Relaxed structures: Ibam Ba2ZnSb2(011) on P4/mmm Ca3BN3(100)

1 cell of Ba2ZnSb2(011) on 2 of Ca3BN3(100), with [100] along [010]; the film is strained by +2.5% and −1.6% in the plane and −0.2% along its normal. The learned potential PET-MAD placed the film on the substrate, for up to three pairs of terminations. DFT then relaxed up to 6 Å on each side of the interface, with the rest of the substrate held and the rest of the film rigid, and the same atoms of each slab alone.

The interface (14 B, 16 Ba, 42 Ca, 42 N, 16 Sb and 8 Zn atoms), relaxed in r2SCAN+rVV10:
138
Lattice="-7.0891 0 0 -3.5446 -8.0988 0 0 0 64" pbc="T T F"
Ca -5.311 -5.928 7.063
Ca -1.775 -2.159 7.063
N -5.314 -8.095 7.173
N -6.989 -5.393 8.706
N -3.642 -5.389 8.706
B -7.088 -4.049 8.674
B -3.542 -4.045 8.674
N -7.187 -2.707 8.703
N -3.446 -2.703 8.703
Ca -7.005 -8.094 8.796
Ca -0.079 -0.001 8.797
Ca -8.86 -5.816 10.309
Ca -5.316 -2.28 10.306
N -5.317 0 10.329
Ca -5.314 -5.805 10.484
Ca -1.772 -2.292 10.482
N -1.772 0 10.487
N -7.106 -5.389 12.208
N -3.53 -5.389 12.209
B -7.088 -4.045 12.208
B -3.543 -4.046 12.208
N -7.072 -2.701 12.208
N -3.559 -2.702 12.208
Ca -7.077 -0.001 12.208
Ca -3.555 -0.001 12.207
Ca -8.861 -5.848 13.954
Ca -5.317 -5.848 13.954
Ca -5.317 -2.25 13.954
Ca -1.772 -2.25 13.954
N -5.317 0 13.954
N -1.772 0 13.954
N -7.089 -5.396 15.726
N -3.545 -5.396 15.726
B -7.089 -4.049 15.726
B -3.545 -4.049 15.726
N -7.089 -2.703 15.726
N -3.545 -2.703 15.726
Ca -3.545 0 15.726
Ca 0 0 15.726
Ca -8.861 -5.848 17.499
Ca -5.317 -5.848 17.499
Ca -5.317 -2.25 17.499
Ca -1.772 -2.25 17.499
N -5.317 0 17.499
N -1.772 0 17.499
N -7.089 -5.396 19.271
N -3.545 -5.396 19.271
B -7.089 -4.049 19.271
B -3.545 -4.049 19.271
N -7.089 -2.703 19.271
N -3.545 -2.703 19.271
Ca -3.545 0 19.271
Ca 0 0 19.271
Ca -8.861 -5.848 21.043
Ca -5.317 -5.848 21.043
Ca -5.317 -2.25 21.043
Ca -1.772 -2.25 21.043
N -5.317 0 21.043
N -1.772 0 21.043
N -7.089 -5.396 22.816
N -3.545 -5.396 22.816
B -7.089 -4.049 22.816
B -3.545 -4.049 22.816
N -7.089 -2.703 22.816
N -3.545 -2.703 22.816
Ca -3.545 0 22.816
Ca 0 0 22.816
Ca -8.861 -5.848 24.588
Ca -5.317 -5.848 24.588
Ca -5.317 -2.25 24.588
Ca -1.772 -2.25 24.588
N -5.317 0 24.588
N -1.772 0 24.588
Ca -7.076 -8.098 26.338
B -7.091 -4.067 26.32
B -3.54 -4.076 26.332
N -7.103 -2.722 26.268
N -3.527 -2.729 26.3
Ca -0.014 -0.006 26.335
N -7.075 -5.414 26.364
N -3.556 -5.422 26.363
Ca -5.319 -2.333 27.98
Ca -8.851 -5.861 28.089
N -5.331 -0.053 28.121
Ca -1.781 -2.321 28.194
Ca -5.32 -5.849 28.285
N -1.773 -0.032 28.263
N -7.015 -2.959 29.577
Ca -10.553 -8.059 29.773
B -7.129 -4.28 29.79
N -3.637 -2.813 29.766
Ca -3.65 -0.068 29.793
N -7.204 -5.618 29.89
N -3.391 -5.495 29.893
B -3.5 -4.152 29.87
Ca -5.472 -2.484 31.256
N -5.34 -0.137 31.518
Ca -8.808 -5.928 31.66
Zn -5.876 -0.345 33.356
Sb -6.413 -2.918 34.025
Ba -2.792 -2.766 34.04
Sb -9.519 -6.263 34.997
Ba -5.969 -6.064 35.158
Sb -2.972 -0.967 36.838
Ba -6.537 -1.306 36.928
Zn -8.053 -6.883 37.499
Ba -3.034 -4.271 38.238
Sb -6.595 -4.674 38.361
Sb -9.479 -7.415 39.807
Ba -5.93 -7.825 39.975
Zn -8.016 -5.237 40.658
Ba -5.93 -2.656 41.341
Sb -2.394 -3.064 41.509
Sb -6.586 -5.841 42.929
Ba -3.048 -6.247 43.097
Zn -8.052 -3.662 43.776
Ba -3.052 -1.08 44.46
Sb -6.589 -1.488 44.627
Sb -2.39 -4.262 46.048
Ba -5.93 -4.672 46.217
Zn -0.927 -2.084 46.899
Ba -9.474 -7.601 47.582
Sb -5.939 -8.009 47.751
Sb -6.586 -2.688 49.17
Ba -3.048 -3.094 49.339
Zn -0.963 -0.509 50.018
Ba -6.597 -6.026 50.701
Sb -3.045 -6.434 50.868
Sb -2.39 -1.109 52.289
Ba -5.923 -1.509 52.458
Zn -4.46 -7.006 53.153
Ba -2.298 -4.364 53.659
Sb -5.928 -4.861 54.073
Sb -10.154 -7.647 55.399
Ba -6.591 -8.04 55.557
Zn -4.011 -5.308 56.16
Ba -6.52 -2.786 56.827
Sb -3.015 -3.098 56.98

The strained slab of Ibam Ba2ZnSb2(011) alone (16 Ba, 16 Sb and 8 Zn atoms), relaxed in r2SCAN+rVV10:
40
Lattice="-7.0891 0 0 -3.5446 -8.0988 0 0 0 38.4" pbc="T T F"
Sb -6.243 -2.571 7.478
Ba -2.712 -2.728 7.781
Zn -5.987 -0.135 7.897
Ba -6.039 -5.817 9.045
Sb -9.553 -6.027 9.165
Sb -2.947 -0.875 10.652
Ba -6.541 -1.377 10.907
Zn -8.059 -6.869 11.424
Ba -3.019 -4.201 12.175
Sb -6.563 -4.649 12.304
Sb -9.47 -7.389 13.729
Ba -5.922 -7.799 13.897
Zn -8.008 -5.211 14.579
Ba -5.921 -2.63 15.262
Sb -2.386 -3.038 15.431
Sb -6.577 -5.815 16.85
Ba -3.039 -6.222 17.019
Zn -8.044 -3.636 17.698
Ba -3.044 -1.054 18.382
Sb -6.581 -1.462 18.549
Sb -2.381 -4.236 19.97
Ba -5.922 -4.646 20.138
Zn -0.919 -2.058 20.82
Ba -9.466 -7.575 21.504
Sb -5.931 -7.984 21.672
Sb -6.577 -2.662 23.091
Ba -3.039 -3.069 23.26
Zn -0.954 -0.483 23.939
Ba -6.589 -6 24.623
Sb -3.037 -6.408 24.79
Sb -2.381 -1.083 26.211
Ba -5.914 -1.483 26.379
Zn -4.452 -6.981 27.074
Ba -2.29 -4.338 27.58
Sb -5.92 -4.835 27.994
Sb -10.146 -7.621 29.321
Ba -6.583 -8.014 29.479
Zn -4.003 -5.283 30.081
Ba -6.512 -2.76 30.749
Sb -3.006 -3.072 30.902
